Relaxed surfaces of In2TeSn (Pmma)

Miller indices refer to the conventional cell with roughly a = 4.7 Å, b = 4.7 Å, c = 13.3 Å. A slab's termination, or an adsorbate's site, needn't be the most stable one. Unless it was free, the lattice is the bulk crystal's, which may come from another functional.

A (001) slab (8 In, 4 Sn and 4 Te atoms), relaxed in r2SCAN:
16
Lattice="4.7957 0 0 0 9.72 0 0 0 25.7659" pbc="T T F"
In 4.784 0.778 6.921
In 4.784 7.611 8.147
Te 2.387 1.023 8.94
Te 2.387 5.942 8.916
In 2.387 3.454 10.614
In 2.387 8.396 10.714
Sn 4.784 3.516 12.076
Sn 4.784 8.309 12.162
Sn 4.784 1.077 13.618
Sn 4.784 5.886 13.71
In 2.387 1.133 15.07
In 2.387 5.863 15.17
Te 2.387 8.373 16.836
Te 2.387 3.458 16.874
In 4.784 0.312 17.62
In 4.784 3.18 18.888

A (103) slab (16 In, 8 Sn and 8 Te atoms), relaxed in r2SCAN:
32
Lattice="4.7957 0 0 0 19.3257 0 0 0 26.4548" pbc="T T F"
Sn 0 15.554 7.756
Te 2.398 8.53 7.916
In 2.398 11.448 8.112
In 0 6.85 8.584
Sn 0 12.833 8.606
Te 2.398 19.277 8.856
In 2.398 16.316 9.196
In 0 3.981 9.567
In 0 1.059 10.08
In 2.398 8.027 10.911
Te 2.398 5.079 11.108
Sn 0 11.984 11.363
Sn 0 9.152 11.834
Te 2.398 15.92 12.251
In 2.398 13.014 12.446
In 0 0.563 12.883
In 0 17.082 13.571
In 2.398 4.632 14.009
Te 2.398 1.725 14.203
Sn 0 8.493 14.621
Sn 0 5.661 15.092
Te 2.398 12.567 15.347
In 2.398 9.619 15.544
In 0 16.586 16.375
In 0 13.664 16.888
In 2.398 1.329 17.259
Te 2.398 17.694 17.599
Sn 0 4.812 17.849
In 0 10.795 17.871
In 2.398 6.197 18.343
Te 2.398 9.115 18.539
Sn 0 2.092 18.699
